Relaxed crystal structures

CsSrSb (P4/nmm), relaxed in r2SCAN:
{"group": "P4/nmm", "origin": 2, "cell": {"a": 5.722, "c": 8.874}, "sites": [["Cs", "2c", 0.25, 0.25, 0.3704], ["Sr", "2a", 0.75, 0.25, 0], ["Sb", "2c", 0.25, 0.25, 0.8073]]}

CsCaSb (P63/mmc), relaxed in PBE:
{"group": "P6_3/mmc", "cell": {"a": 5.355, "c": 11.525}, "sites": [["Cs", "2a", 0, 0, 0], ["Ca", "2c", "1/3", "2/3", 0.25], ["Sb", "2d", "1/3", "2/3", 0.75]]}
